Relaxed structures: amorphous Ge15Se45Te40

A learned potential made each cell by melting and quenching, and DFT then relaxed it at 0 K.

A cell of the glass, with its volume free (Ge15Se45Te40), relaxed in r2SCAN+rVV10:
100
Lattice="14.9293 0 0 0 14.9293 0 0 0 14.9293" pbc="T T T"
Ge 5.37 12.949 0.051
Se 7.207 11.471 0.529
Se 5.607 0.29 0.682
Te 2.954 3.72 0.743
Se 13.575 14.675 0.753
Te 12.179 1.881 0.875
Te 6.643 3.834 0.905
Se 3.347 12.16 1.063
Te 8.345 7.12 1.298
Te 1.293 8.032 1.342
Te 3.553 6.395 1.487
Te 8.813 2.592 2.163
Se 14.561 4.04 2.557
Se 6.605 5.781 2.631
Se 12.966 11.421 2.669
Te 1.903 0.591 2.828
Se 12.572 6.971 2.777
Se 9.084 8.893 2.936
Te 9.71 13.782 2.917
Ge 13.315 13.778 2.955
Ge 4.368 11.503 3.131
Se 4.784 9.132 3.184
Se 6.229 12.897 3.509
Se 0.862 8.244 3.839
Ge 1.094 2.78 3.973
Ge 13.237 5.163 4.177
Ge 10.787 7.72 4.159
Se 11.604 14.896 4.179
Se 0.372 14.058 4.254
Se 9.586 11.782 4.518
Se 2.751 4.344 4.564
Ge 2.881 9.24 4.628
Te 7.722 2.915 4.722
Se 11.331 3.846 4.671
Ge 11.89 11.184 4.771
Se 2.755 11.607 4.868
Te 5.083 14.752 5.075
Te 9.911 5.727 5.618
Se 7.417 0.585 5.694
Se 14.714 1.999 5.818
Se 11.784 9.08 5.843
Se 14.213 5.989 6.226
Se 13.164 12.518 6.325
Se 5.924 10.878 6.622
Se 2.996 8.166 6.762
Ge 0.092 3.942 7.103
Te 2.77 4.351 7.222
Te 14.867 10.792 7.194
Se 8.825 13.054 7.447
Se 6.33 3.778 7.55
Te 4.155 1.84 7.558
Se 6.936 7.674 7.622
Te 1.924 14.82 7.608
Ge 4.971 9.048 7.765
Te 8.161 10.655 7.963
Se 9.44 1.479 8.627
Te 3.553 12.777 8.608
Se 13.898 3.237 9.06
Se 12.751 7.893 9.057
Ge 7.326 2.43 9.156
Se 10.535 4.775 9.238
Ge 8.281 14.404 9.307
Se 6.071 0.408 9.523
Te 14.594 12.77 9.483
Se 6.905 6.4 9.603
Te 10.317 7.289 9.558
Se 11.098 10.815 9.664
Se 4.359 9.285 10.047
Te 0.877 6.454 10.116
Te 0.876 1.779 10.175
Te 2.815 4.519 10.346
Te 11.188 13.173 10.616
Te 13.303 9.748 10.845
Te 1.996 12.253 10.868
Se 14.069 0.071 11.034
Ge 6.077 8.025 11.149
Se 7.482 3.523 11.303
Ge 9.821 3.97 11.385
Se 8.804 13.517 11.444
Te 13.645 5.436 11.706
Se 11.219 2.094 11.845
Te 3.206 0.351 11.91
Se 7.826 9.453 12
Te 1.005 8.787 12.225
Se 4.544 2.511 12.385
Se 5.274 12.495 12.638
Te 14.818 2.639 13.023
Se 9.462 5.571 13.096
Te 5.008 6.827 13.212
Te 13.04 7.697 13.437
Te 12.712 11.573 13.429
Te 6.6 1.417 13.546
Ge 6.311 10.485 13.463
Se 4.356 9.18 13.918
Te 10.257 1.128 14
Te 0.994 4.957 14.049
Te 0.438 11.058 14.02
Te 1.631 0.676 14.153
Te 11.582 5.441 14.449
Te 11.208 9.672 14.688

A cell of the glass, with its volume free (Ge15Se45Te40), relaxed in r2SCAN+rVV10:
100
Lattice="14.8957 0 0 0 14.8957 0 0 0 14.8957" pbc="T T T"
Se 9.99 9.188 0.043
Se 12.967 12.009 0.007
Te 6.27 4.978 0.354
Se 5.414 7.434 0.502
Te 4.016 13.48 0.853
Se 7.866 14.851 0.923
Ge 11.873 10.179 1.092
Se 8.426 5.804 1.435
Te 8.196 2.45 1.473
Se 13.418 8.478 1.632
Se 0.123 1.969 1.78
Ge 13.814 4.038 1.85
Ge 12.561 13.011 2.141
Se 11.583 0.275 2.259
Se 4.436 2.398 2.446
Te 0.424 9.997 2.447
Se 5.785 10.44 2.568
Se 11.614 3.75 2.739
Se 11.061 11.397 2.987
Te 2.454 4.205 3.204
Ge 13.672 0.726 3.336
Te 0.039 5.888 3.295
Se 14.531 13.406 3.441
Te 3.86 6.526 3.618
Te 3.178 0.548 3.704
Te 11.709 6.154 3.652
Te 7.88 9.375 3.665
Te 7.663 6.608 3.794
Te 6.938 2.414 3.972
Te 3.73 10.007 4.048
Te 0.73 8.639 4.867
Se 9.356 1.831 5.013
Se 13.346 1.821 5.449
Te 12.6 8.814 5.449
Se 2.878 12.037 5.416
Te 5.906 13.671 5.98
Te 3.337 1.502 6.264
Te 3.995 6.503 6.4
Te 10.482 11.596 6.44
Se 1.672 3.533 6.487
Te 10.104 5.675 6.553
Se 10.184 9.034 6.576
Te 6.559 9.842 6.607
Se 12.493 0.109 6.801
Te 13.05 5.679 6.771
Se 6.371 7.304 6.902
Ge 8.351 1.468 7.086
Se 14.83 11.224 7.369
Ge 4.166 12.334 7.43
Te 6.415 3.2 7.496
Se 7.9 14.053 7.517
Ge 13.851 9.09 7.715
Te 0.602 7.086 7.875
Se 14.274 14.711 8.411
Te 13.015 3.499 8.49
Se 0.677 3.346 8.631
Se 5.046 10.505 8.651
Se 9.771 1.947 8.943
Se 2.739 13.535 8.919
Te 10.99 12.498 8.965
Ge 13.621 12.455 8.98
Se 9.469 5.753 9.078
Ge 8.198 3.728 9.312
Se 12.365 8.888 9.52
Te 8.208 8.714 10.013
Se 5.889 0.257 10.211
Se 1.469 9.062 10.314
Se 3.355 2.919 10.373
Te 7.83 11.314 10.84
Ge 14.06 9.487 11.099
Te 4.022 13.073 11.082
Te 12.382 0.462 11.213
Se 14.111 11.943 11.262
Ge 5.413 2.254 11.399
Se 7.155 3.882 11.448
Se 0.562 5.584 11.476
Te 8.268 0.101 11.664
Te 10.924 4.044 11.729
Ge 2.67 4.579 11.906
Se 4.373 6.224 11.855
Te 2.149 10.811 12.118
Se 10.001 11.543 12.198
Te 1.536 0.196 12.398
Te 8.097 7.352 12.41
Te 14.284 1.87 12.622
Te 10.779 6.674 12.664
Se 4.363 9.771 12.947
Se 13.513 8.68 13.128
Te 10.671 0.103 13.449
Ge 6.709 0.022 13.748
Se 5.086 1.778 13.719
Ge 3.766 7.589 13.695
Ge 0.688 5.644 13.859
Se 5.643 12.761 13.877
Te 10.706 2.792 14.24
Se 2.29 3.858 14.151
Se 9.075 11.248 14.35
Te 1.558 13.295 14.538
Se 13.43 5.078 14.617
Se 1.644 7.637 14.735

A cell of the glass, with its volume free (Ge15Se45Te40), relaxed in r2SCAN+rVV10:
100
Lattice="14.9619 0 0 0 14.9619 0 0 0 14.9619" pbc="T T T"
Ge 13.379 0.801 0.126
Se 14.016 10.181 0.267
Se 5.317 2.561 0.386
Te 8.847 4.813 0.352
Te 14.837 6.124 0.396
Te 6.98 14.287 1.359
Te 11.836 10.654 1.454
Se 2.071 13.611 1.493
Se 1.953 2.482 1.711
Ge 14.871 8.433 1.687
Te 2.419 9.208 1.754
Se 6.73 5.358 1.948
Se 13.623 4.82 2.218
Ge 0.975 0.475 2.518
Se 13.588 0.79 2.478
Te 5.22 1.064 2.496
Se 10.604 13.245 2.494
Te 9.767 2.432 2.58
Te 10.397 6.97 2.596
Se 6.676 8.989 2.869
Ge 0.729 4.014 3.069
Ge 7.812 6.941 3.305
Se 2.324 5.764 3.395
Se 14.263 12.261 3.588
Te 9.246 -0.001 3.931
Se 14.104 8.353 3.941
Ge 11.717 8.626 4.278
Ge 12.029 12.637 4.343
Se 8.268 3.436 4.36
Te 3.602 11.473 4.548
Se 7.637 10.176 4.646
Se 1.746 0.147 4.717
Te 5.516 13.541 4.961
Se 0.509 3.254 5.351
Se 11.195 10.673 5.428
Ge 0.405 13.276 5.425
Ge 2.458 4.697 5.524
Se 4.427 3.355 5.645
Se 7.339 6.462 5.6
Te 13.173 5.188 5.669
Te 11.794 14.682 5.924
Te 3.189 8.242 6.015
Se 9.612 3.226 6.35
Te 11.096 7.026 6.322
Ge 7.107 8.668 6.419
Se 1.994 11.797 6.448
Se 2.122 6.267 7.249
Se 13.92 13.78 7.205
Se 5.061 8.861 7.625
Te 5.295 13.661 7.652
Se 8.221 2.167 7.835
Te 12.532 3.786 7.926
Te 3.025 0.236 8.044
Te 14.168 9.058 7.971
Te 4.163 2.758 8.101
Te 8.824 11.787 8.125
Se 8.53 9.214 8.294
Se 8.715 5.885 8.691
Te 6.875 4.181 8.969
Te 12.044 7.598 9.226
Te 11.391 11.939 9.19
Te 14.017 5.233 9.718
Te 0.806 2.877 9.844
Se 0.917 13.303 10.013
Se 2.575 9.978 10.111
Ge 0.197 9.81 10.198
Te 13.875 0.956 10.669
Te 5.988 10.973 10.731
Te 8.343 14.317 10.728
Se 14.154 11.923 10.928
Se 4.67 13.154 10.949
Se 11.723 2.223 10.965
Te 10.038 5.497 10.95
Te 5.267 6.599 10.979
Se 2.709 6.372 11.115
Ge 2.576 12.093 11.207
Se 5.505 2.091 11.763
Se 12.467 8.404 11.839
Te 11.016 11 11.799
Te 8.496 7.617 11.906
Se 14.8 8.256 11.968
Te 7.969 1.658 12.184
Te 2.161 4.109 12.207
Se 2.35 0.685 13.014
Te 9.04 12.792 12.958
Te 7.018 10.69 13.185
Ge 12.018 2.894 13.277
Se 5.852 6.153 13.493
Se 2.082 11.634 13.473
Ge 4.659 0.957 13.714
Se 11.267 5.043 13.719
Se 14.288 2.694 13.988
Se 14 13.75 13.99
Te 2.647 8.151 14.202
Ge 1.41 13.795 14.214
Se 5.472 13.766 14.273
Se 11.062 1.106 14.641
Te 9.278 7.571 14.642
Te 3.673 5.598 14.658
Se 9.958 10.425 14.768

A cell of the glass, with its volume free (Ge15Se45Te40), relaxed in r2SCAN+rVV10:
100
Lattice="14.8679 0 0 0 14.8679 0 0 0 14.8679" pbc="T T T"
Te 4.769 5.965 0.063
Se 13.16 13.486 0.233
Se 7.62 10.426 0.478
Se 1.145 4.367 0.729
Te 5.711 14.019 0.733
Te 7.31 6.784 0.942
Se 5.3 10.367 0.871
Ge 0.313 14.396 1.112
Ge 14.145 2.977 1.262
Te 7.61 0.936 1.587
Te 10.464 6.674 1.585
Te 11.848 9.102 1.771
Se 2.246 9.284 1.79
Se 1.938 12.893 1.941
Se 11.115 0.959 2.223
Te 3.424 1.918 2.569
Se 12.861 4.44 2.634
Se 14.844 1.235 2.744
Se 9.067 3.957 2.939
Te 5.962 2.733 3.042
Te 2.799 7.06 2.999
Te 5.12 11.843 2.994
Se 9.573 12.315 2.953
Te 14.362 10.448 3.364
Ge 11.182 2.969 3.487
Se 6.811 6.911 3.454
Ge 10.24 14.336 3.914
Te 3.431 9.868 4.343
Te 0.979 12.655 4.282
Ge 8.667 5.749 4.517
Se 10.517 7.209 4.597
Te 0.431 7.434 4.637
Se 3.196 0.352 4.663
Te 7.982 11.44 4.932
Se 8.683 0.707 5.245
Se 4.159 5.424 5.247
Se 12.501 10.559 5.159
Te 0.175 4.81 5.507
Se 11.912 14.038 5.582
Se 11.742 3.057 5.789
Te 1.369 1.272 6.132
Se 3.862 11.704 6.308
Ge 10.701 1.021 6.447
Te 5.33 8.013 6.406
Te 7.83 4.854 6.753
Ge 2.416 5.061 6.759
Te 13.191 8.696 6.837
Te 5.454 2.621 7.046
Te 9.796 10.806 6.959
Te 5.55 14.688 7.031
Te 9.475 8.045 7.201
Te 5.984 10.625 7.314
Se 0.302 9.722 8.042
Te 14.238 13.343 7.997
Te 2.817 2.713 8.075
Se 14.043 2.238 8.506
Se 2.277 6.71 8.465
Se 10.5 1.012 8.805
Te 4.79 6.823 8.849
Te 9.254 13.646 8.824
Se 13.696 6.119 8.989
Te 9.815 4.62 9.192
Se 6.732 14.018 9.171
Ge 13.918 11.231 9.462
Se 8.5 8.66 9.672
Se 11.747 10.421 9.712
Ge 14.385 0.257 9.843
Se 3.594 11.624 9.957
Ge 13.519 3.998 10.095
Te 7.289 2.735 10.427
Te 8.028 6.319 10.509
Se 1.758 0.191 10.627
Se 11.424 3.677 11.138
Se 13.239 7.151 11.074
Ge 1.953 12.738 11.279
Te 5.097 1.268 11.362
Se 12.667 0.033 11.469
Se 0.459 3.886 11.636
Se 2.255 7.211 11.595
Se 14.831 11.513 11.642
Te 10.716 11.745 11.906
Se 6.796 12.252 12.007
Ge 4.612 11.348 12.108
Ge 0.218 6.175 12.263
Te 3.706 3.345 12.42
Te 8.897 1.831 12.479
Se 4.909 9.066 12.803
Se 10.534 9.474 12.973
Se 3.051 12.597 13.401
Ge 13.661 0.413 13.593
Se 2.766 8.506 13.572
Te 10.764 5.668 13.808
Se 1.142 0.53 13.975
Te 12.839 9.206 14.091
Se 9.716 13.407 14.099
Se 12.705 2.483 14.288
Te 8.623 3.88 14.276
Ge 7.587 12.542 14.259
Se 4.962 3.419 14.677
Te 14.583 6.401 14.818

A cell of the glass, with its volume free (Ge15Se45Te40), relaxed in r2SCAN+rVV10:
100
Lattice="14.894 0 0 0 14.894 0 0 0 14.894" pbc="T T T"
Te 0.585 12.296 0.004
Se 7.735 1.245 0.117
Se 12.924 11.765 0.25
Ge 9.999 1.905 0.52
Te 2.865 2.585 0.645
Se 9.324 6.941 1.231
Se 11.363 0.139 1.351
Ge 1.608 8.584 1.449
Se 8.568 12.409 1.617
Ge 7.534 14.56 1.849
Te 0.895 5.051 1.872
Se 1.511 10.968 1.951
Se 5.181 14.386 2.036
Se 3.694 7.587 2.069
Te 12.445 4.09 2.321
Se 10.014 3.269 2.488
Se 14.736 7.403 2.548
Te 8.273 8.388 3.081
Te 11.255 10.211 3.309
Te 14.143 2.086 3.405
Se 4.49 3.671 3.463
Te 6.266 5.683 3.544
Se 5.606 10.702 3.576
Se 8.451 0.593 3.846
Ge 5.407 13.058 3.952
Te 13.789 10.602 4.19
Ge 3.275 7.452 4.407
Te 12.601 14.853 4.461
Se 9.767 11.796 4.704
Te 12.039 7.051 4.816
Se 2.141 9.372 5.212
Se 3.391 13.043 5.194
Se 1.807 5.802 5.327
Te 9.354 7.003 5.286
Se 5.411 7.166 5.422
Ge 4.043 10.758 5.361
Ge 3.323 3.959 5.534
Te 7.385 13.861 5.527
Se 1.888 2.12 6.165
Te 5.976 1.727 6.335
Te 9.506 3.361 6.264
Se 13.807 13.821 6.43
Te 14.543 3.339 6.475
Te 13.623 8.845 6.494
Te 10.444 0.913 6.979
Te 9.633 10.495 6.95
Se 5.08 4.007 7.144
Te 11.449 5.131 7.438
Se 5.215 10.294 7.375
Se 1.601 11.804 7.582
Se 4.807 0.173 8.064
Se 10.321 12.355 8.554
Te 13.254 0.153 8.685
Te 14.342 10.838 8.7
Se 12.846 7.366 8.801
Ge 3.361 10.801 8.809
Se 6.942 6.286 9.24
Te 14.752 4.028 9.258
Te 3.064 5.446 9.254
Te 8.115 13.485 9.362
Te 8.085 3.784 9.487
Te 1.212 7.409 9.635
Te 10.667 8.31 9.632
Te 9.59 0.952 9.691
Te 0.835 0.02 9.825
Te 12.009 3.665 9.836
Te 4.189 1.561 10.054
Se 4.383 12.522 10.178
Se 2.838 9.21 10.459
Te 11.845 10.537 10.765
Se 6.758 9.624 10.949
Te 0.39 12.481 11.224
Ge 6.797 7.267 11.346
Se 6.028 1.103 11.764
Te 3.906 4.614 12.028
Ge 2.92 12.491 12.037
Te 7.166 3.376 12.093
Se 13.713 9.333 12.064
Se 1.262 4.598 12.441
Se 8.731 6.64 12.606
Se 13.511 0.03 12.838
Se 4.917 6.859 12.81
Se 10.138 13.602 12.913
Te 2.074 1.605 13.04
Ge 5.854 10.475 12.992
Se 6.64 12.701 13.123
Te 10.781 3.012 13.217
Se 3.531 10.698 13.512
Se 13.102 5.99 13.727
Se 3.245 14.208 13.653
Te 13.378 2.382 13.825
Se 9.861 10.154 13.771
Se 1.587 8.032 14.008
Te 12.655 8.425 14.204
Ge 8.691 12.189 14.157
Ge 0.544 5.908 14.314
Ge 8.522 8.269 14.324
Ge 12.018 13.813 14.333
Se 4.516 4.333 14.754
Se 6.34 9.045 14.86

A cell of the glass, with its volume free (Ge15Se45Te40), relaxed in r2SCAN+rVV10:
100
Lattice="14.8279 0 0 0 14.8279 0 0 0 14.8279" pbc="T T T"
Te 0.314 8.78 0.373
Ge 2.984 6.271 0.895
Te 12.672 14.478 0.934
Te 1.531 2.328 1.112
Se 7.255 5.494 1.086
Ge 6.732 3.197 1.343
Te 13.829 3.298 1.306
Te 12.519 8.624 1.428
Se 8.923 2.2 1.51
Te 4.228 14.467 1.532
Se 1.327 10.591 1.738
Te 7.956 14.688 1.847
Se 0.856 6.683 1.85
Se 8.39 11.446 2.293
Se 9.566 7.992 2.487
Te 1.728 14.75 2.6
Se 5.712 8.656 2.743
Se 3.882 5.496 2.987
Ge 6.093 6.331 2.958
Se 10.856 4.699 3.118
Te 5.24 2.092 3.16
Ge 7.856 9.424 3.331
Te 13.925 12.177 3.447
Te 12.148 14.378 3.658
Te 2.428 9.026 4.049
Ge 9.461 6.326 4.18
Te 10.058 2.608 4.358
Se 7.289 5.647 4.909
Te 2.65 11.67 4.862
Se 5.209 11.69 4.897
Se 14.017 5.478 4.972
Te 8.371 14.106 5.239
Se 1.494 2.421 5.326
Se 7.984 9.408 5.69
Se 10.982 10.792 5.748
Te 6.958 1.829 5.837
Te 13.514 10.798 5.799
Se 3.9 8.106 6.054
Ge 5.637 9.711 6.143
Se 10.523 7.011 6.181
Te 1.147 4.752 6.385
Se 3.808 14.599 6.374
Ge 12.128 5.278 6.451
Se 11.094 3.129 6.692
Te 4.9 3.9 6.834
Se 11.557 14.552 6.981
Ge 1.899 0.985 7.202
Se 0.471 13.902 7.436
Ge 10.605 12.411 7.479
Se 8.254 12.818 7.457
Se 1.1 7.984 7.969
Se 8.182 1.997 8.14
Te 13.433 8.195 8.413
Ge 13.403 0.021 8.476
Se 5.911 10.007 8.511
Se 13.582 2.4 8.658
Ge 6.611 3.72 8.722
Se 12.822 5.731 8.709
Te 4.638 13.802 8.672
Te 3.704 11.227 8.863
Se 10.111 9.318 9.117
Se 2.56 2.034 9.216
Se 7.767 5.749 9.171
Se 11.39 11.367 9.52
Te 9.869 4.909 10.318
Ge 1.6 7.969 10.346
Se 1.428 4.525 10.422
Se 3.902 7.301 10.55
Se 12.88 13.817 10.559
Se 5.399 3.039 10.688
Ge 14.47 2.992 10.831
Te 8.358 9.111 10.939
Te 2.056 0.015 11.029
Se 7.293 0.379 10.972
Te 8.824 13.208 11.006
Te 10.854 0.477 11.064
Te 1.417 10.368 11.399
Se 0.375 6.373 11.571
Te 6.361 11.592 11.775
Te 12.284 8.08 11.992
Se 12.714 4.144 12.068
Se 0.295 1.342 12.395
Se 9.059 3.62 12.468
Ge 6.723 3.902 12.459
Se 6.489 6.255 12.606
Te 13.668 10.42 12.592
Te 5.317 14.009 12.615
Ge 4.139 6.597 12.805
Te 9.63 8.769 13.418
Te 1.044 13.189 13.395
Se 2.982 4.787 13.844
Te 12.346 2.347 13.95
Se 5.877 2.398 14.098
Te 8.968 14.096 14.077
Se 7.159 8.833 14.335
Te 3.5 12.333 14.335
Te 12.533 6.572 14.406
Se 3.758 8.206 14.553
Te 11.135 12.477 14.628
Te 7.038 11.332 14.743
